Relaxed structures: P63/mmc InSe(0001) on Fm-3m BaF2(111)

9 cells of InSe(0001) on 7 of BaF2(111), with [2-1-10] along [2-31]; the film is strained by −4.7% and −4.7% in the plane and +2.6% along its normal. The learned potential PET-MAD placed the film on the substrate, for up to three pairs of terminations. DFT then relaxed up to 6 Å on each side of the interface, with the rest of the substrate held and the rest of the film rigid, and the same atoms of each slab alone.

The interface (42 Ba, 84 F, 54 In and 54 Se atoms), relaxed in r2SCAN+rVV10:
234
Lattice="-2.1762 11.3079 0 -8.7048 -7.5386 0 0 0 60.48" pbc="T T F"
F -6.528 -3.771 7.697
F -8.704 -0.002 7.697
F -4.352 -0.002 7.697
F -6.528 3.768 7.697
F -2.176 3.768 7.697
F -4.352 7.537 7.697
F -2.176 11.306 7.697
Ba -8.708 -2.518 8.522
Ba -4.355 -2.518 8.522
Ba -6.532 1.251 8.522
Ba -2.179 1.251 8.522
Ba -8.708 5.02 8.522
Ba -4.355 5.02 8.522
Ba -2.179 8.79 8.522
F -8.706 -5.029 9.43
F -6.529 -1.26 9.43
F -2.177 -1.26 9.43
F -8.706 2.509 9.43
F -4.353 2.509 9.43
F -6.529 6.278 9.43
F -2.177 6.278 9.43
F -8.704 -2.511 11.166
F -4.352 -2.511 11.166
F -6.528 1.258 11.166
F -2.175 1.258 11.166
F -8.704 5.028 11.166
F -4.352 5.028 11.166
F -2.175 8.797 11.166
Ba -8.709 -5.026 12.076
Ba -6.533 -1.257 12.076
Ba -2.181 -1.257 12.076
Ba -8.709 2.512 12.076
Ba -4.357 2.512 12.076
Ba -6.533 6.282 12.076
Ba -2.181 6.282 12.076
F -6.529 -3.769 12.977
F -8.705 0 12.977
F -4.352 0 12.977
F 0 0 12.977
F -6.529 3.769 12.977
F -2.176 3.769 12.977
F -4.352 7.539 12.977
F -8.705 -5.026 14.754
F -6.529 -1.256 14.754
F -2.176 -1.256 14.754
F -8.705 2.513 14.754
F -4.352 2.513 14.754
F -6.529 6.282 14.754
F -2.176 6.282 14.754
Ba -6.529 -3.769 15.642
Ba -8.705 0 15.642
Ba -4.352 0 15.642
Ba 0 0 15.642
Ba -6.529 3.769 15.642
Ba -2.176 3.769 15.642
Ba -4.352 7.539 15.642
F -8.705 -2.513 16.531
F -4.352 -2.513 16.531
F -6.529 1.256 16.531
F -2.176 1.256 16.531
F -8.705 5.026 16.531
F -4.352 5.026 16.531
F -2.176 8.795 16.531
F -6.529 -3.769 18.308
F -8.705 0 18.308
F -4.352 0 18.308
F 0 0 18.308
F -6.529 3.769 18.308
F -2.176 3.769 18.308
F -4.352 7.539 18.308
Ba -8.705 -2.513 19.196
Ba -4.352 -2.513 19.196
Ba -6.529 1.256 19.196
Ba -2.176 1.256 19.196
Ba -8.705 5.026 19.196
Ba -4.352 5.026 19.196
Ba -2.176 8.795 19.196
F -8.705 -5.026 20.085
F -6.529 -1.256 20.085
F -2.176 -1.256 20.085
F -8.705 2.513 20.085
F -4.352 2.513 20.085
F -6.529 6.282 20.085
F -2.176 6.282 20.085
F -8.705 -2.513 21.861
F -4.352 -2.513 21.861
F -6.529 1.256 21.861
F -2.176 1.256 21.861
F -8.705 5.026 21.861
F -4.352 5.026 21.861
F -2.176 8.795 21.861
Ba -6.529 6.283 22.744
Ba -8.706 -5.027 22.758
Ba -6.527 -1.256 22.756
Ba -2.174 -1.255 22.754
Ba -8.708 2.514 22.756
Ba -4.351 2.512 22.755
Ba -2.176 6.278 22.752
F -6.528 -3.771 23.666
F -8.705 -0.001 23.672
F -4.35 0.001 23.674
F -0.002 0.001 23.68
F -6.529 3.77 23.661
F -2.175 3.767 23.675
F -4.352 7.538 23.658
F -8.705 -5.04 25.404
F -6.517 -1.258 25.403
F -2.175 -1.244 25.4
F -8.721 2.52 25.403
F -4.337 2.52 25.4
F -6.528 6.282 25.386
F -2.176 6.27 25.398
Ba -6.516 -3.778 26.295
Ba -8.708 -0.004 26.288
Ba -4.342 0.005 26.305
Ba -0.005 0.001 26.321
Ba -6.528 3.783 26.288
Ba -2.176 3.764 26.312
Ba -4.357 7.533 26.287
F -6.537 1.283 27.013
F -8.676 -2.534 27.052
F -4.33 -2.503 27.112
F -8.709 5.026 27.133
F -4.356 5.025 27.135
F -2.2 8.769 27.078
F -2.173 1.266 27.158
Se -8.558 -5.614 29.897
Se -5.678 -3.117 29.936
Se -9.302 -1.825 29.947
Se -2.758 -0.609 29.905
Se -9.983 1.933 29.934
Se -3.483 3.174 29.911
Se -7.088 4.424 29.934
Se -4.206 6.956 29.934
Se -6.377 0.638 29.957
In -7.853 -3.525 31.294
In -4.917 -1.031 31.306
In -8.558 0.251 31.327
In -2.029 1.493 31.262
In -5.649 2.746 31.301
In -9.279 4.033 31.288
In -2.769 5.264 31.297
In -6.383 6.527 31.294
In -3.467 9.047 31.287
In -7.836 -3.528 34.07
In -4.927 -1.017 34.075
In -8.558 0.245 34.084
In -2.028 1.498 34.056
In -5.652 2.756 34.073
In -9.282 4.017 34.067
In -2.758 5.268 34.072
In -6.381 6.525 34.071
In -3.479 9.041 34.067
Se -8.557 -5.62 35.44
Se -5.656 -3.107 35.44
Se -9.283 -1.851 35.44
Se -2.754 -0.594 35.44
Se -6.381 0.662 35.44
Se -10.008 1.919 35.44
Se -3.479 3.175 35.44
Se -7.106 4.432 35.44
Se -4.205 6.944 35.44
Se -7.814 -3.511 38.611
Se -4.913 -0.999 38.611
Se -8.54 0.258 38.611
Se -2.011 1.514 38.611
Se -5.638 2.771 38.611
Se -9.265 4.027 38.611
Se -2.736 5.284 38.611
Se -6.363 6.54 38.611
Se -3.462 9.053 38.611
In -8.54 -5.607 39.979
In -5.638 -3.094 39.979
In -9.265 -1.838 39.979
In -2.737 -0.582 39.979
In -6.364 0.675 39.979
In -9.991 1.931 39.979
In -3.462 3.188 39.979
In -7.089 4.444 39.979
In -4.188 6.957 39.979
In -8.543 -5.612 42.754
In -5.642 -3.099 42.754
In -9.269 -1.843 42.754
In -2.74 -0.586 42.754
In -6.367 0.67 42.754
In -9.994 1.927 42.754
In -3.466 3.183 42.754
In -7.093 4.439 42.754
In -4.191 6.952 42.754
Se -7.817 -3.518 44.122
Se -4.916 -1.006 44.122
Se -8.543 0.251 44.122
Se -2.014 1.507 44.122
Se -5.641 2.764 44.122
Se -9.268 4.02 44.122
Se -2.74 5.277 44.122
Se -6.367 6.533 44.122
Se -3.465 9.046 44.122
Se -8.552 -5.608 47.284
Se -5.65 -3.095 47.284
Se -9.277 -1.839 47.284
Se -2.749 -0.582 47.284
Se -6.376 0.674 47.284
Se -10.002 1.93 47.284
Se -3.474 3.187 47.284
Se -7.101 4.443 47.284
Se -4.199 6.956 47.284
In -7.827 -3.514 48.652
In -4.925 -1.002 48.652
In -8.552 0.255 48.652
In -2.023 1.511 48.652
In -5.651 2.768 48.652
In -9.277 4.024 48.652
In -2.749 5.281 48.652
In -6.376 6.537 48.652
In -3.474 9.05 48.652
In -7.83 -3.515 51.424
In -4.929 -1.002 51.424
In -8.556 0.254 51.424
In -2.027 1.511 51.424
In -5.654 2.767 51.424
In -9.281 4.024 51.424
In -2.753 5.28 51.424
In -6.38 6.537 51.424
In -3.478 9.049 51.424
Se -8.556 -5.61 52.792
Se -5.654 -3.097 52.792
Se -9.281 -1.841 52.792
Se -2.752 -0.584 52.792
Se -6.379 0.672 52.792
Se -10.006 1.929 52.792
Se -3.478 3.185 52.792
Se -7.105 4.442 52.792
Se -4.203 6.954 52.792

The strained slab of P63/mmc InSe(0001) alone (54 In and 54 Se atoms), relaxed in r2SCAN+rVV10:
108
Lattice="-2.1762 11.3079 0 -8.7048 -7.5386 0 0 0 36" pbc="T T F"
Se -8.557 -5.62 6.572
Se -5.656 -3.107 6.571
Se -9.283 -1.852 6.572
Se -2.755 -0.595 6.572
Se -6.381 0.662 6.571
Se -10.008 1.919 6.572
Se -3.48 3.173 6.571
Se -7.107 4.431 6.571
Se -4.206 6.943 6.572
In -7.833 -3.527 7.94
In -4.931 -1.014 7.939
In -8.558 0.243 7.939
In -2.029 1.499 7.939
In -5.656 2.756 7.939
In -9.283 4.013 7.94
In -2.755 5.268 7.939
In -6.383 6.525 7.939
In -3.481 9.038 7.939
In -7.828 -3.524 10.711
In -4.927 -1.012 10.711
In -8.553 0.245 10.711
In -2.025 1.502 10.711
In -5.652 2.758 10.711
In -9.28 4.014 10.712
In -2.751 5.271 10.711
In -6.38 6.527 10.711
In -3.476 9.041 10.711
Se -8.554 -5.618 12.078
Se -5.653 -3.105 12.078
Se -9.28 -1.849 12.078
Se -2.751 -0.592 12.078
Se -6.378 0.664 12.078
Se -10.005 1.921 12.078
Se -3.476 3.177 12.078
Se -7.103 4.433 12.078
Se -4.202 6.946 12.078
Se -7.811 -3.51 15.248
Se -4.91 -0.997 15.248
Se -8.537 0.26 15.248
Se -2.008 1.516 15.248
Se -5.635 2.773 15.248
Se -9.262 4.029 15.248
Se -2.733 5.285 15.248
Se -6.36 6.542 15.248
Se -3.459 9.055 15.248
In -8.537 -5.605 16.616
In -5.635 -3.093 16.616
In -9.262 -1.836 16.616
In -2.734 -0.58 16.616
In -6.361 0.677 16.616
In -9.988 1.933 16.616
In -3.459 3.19 16.616
In -7.086 4.446 16.616
In -4.184 6.959 16.616
In -8.54 -5.61 19.392
In -5.639 -3.097 19.392
In -9.266 -1.841 19.392
In -2.737 -0.584 19.392
In -6.364 0.672 19.392
In -9.991 1.928 19.392
In -3.462 3.185 19.392
In -7.09 4.441 19.392
In -4.188 6.954 19.392
Se -7.814 -3.517 20.76
Se -4.913 -1.004 20.76
Se -8.54 0.253 20.76
Se -2.011 1.509 20.76
Se -5.638 2.766 20.76
Se -9.265 4.022 20.76
Se -2.736 5.278 20.76
Se -6.363 6.535 20.76
Se -3.462 9.048 20.76
Se -8.549 -5.606 23.921
Se -5.647 -3.094 23.921
Se -9.274 -1.837 23.921
Se -2.745 -0.581 23.921
Se -6.372 0.676 23.921
Se -9.999 1.932 23.921
Se -3.471 3.189 23.921
Se -7.098 4.445 23.921
Se -4.196 6.958 23.921
In -7.824 -3.513 25.29
In -4.922 -1 25.29
In -8.549 0.257 25.29
In -2.02 1.513 25.29
In -5.647 2.769 25.29
In -9.274 4.026 25.29
In -2.746 5.282 25.29
In -6.373 6.539 25.29
In -3.471 9.052 25.29
In -7.827 -3.513 28.062
In -4.926 -1 28.062
In -8.553 0.256 28.062
In -2.024 1.513 28.062
In -5.651 2.769 28.062
In -9.278 4.025 28.062
In -2.749 5.282 28.062
In -6.376 6.538 28.062
In -3.475 9.051 28.062
Se -8.552 -5.608 29.429
Se -5.651 -3.095 29.429
Se -9.278 -1.839 29.429
Se -2.749 -0.582 29.429
Se -6.376 0.674 29.429
Se -10.003 1.93 29.429
Se -3.475 3.187 29.429
Se -7.102 4.443 29.429
Se -4.2 6.956 29.429
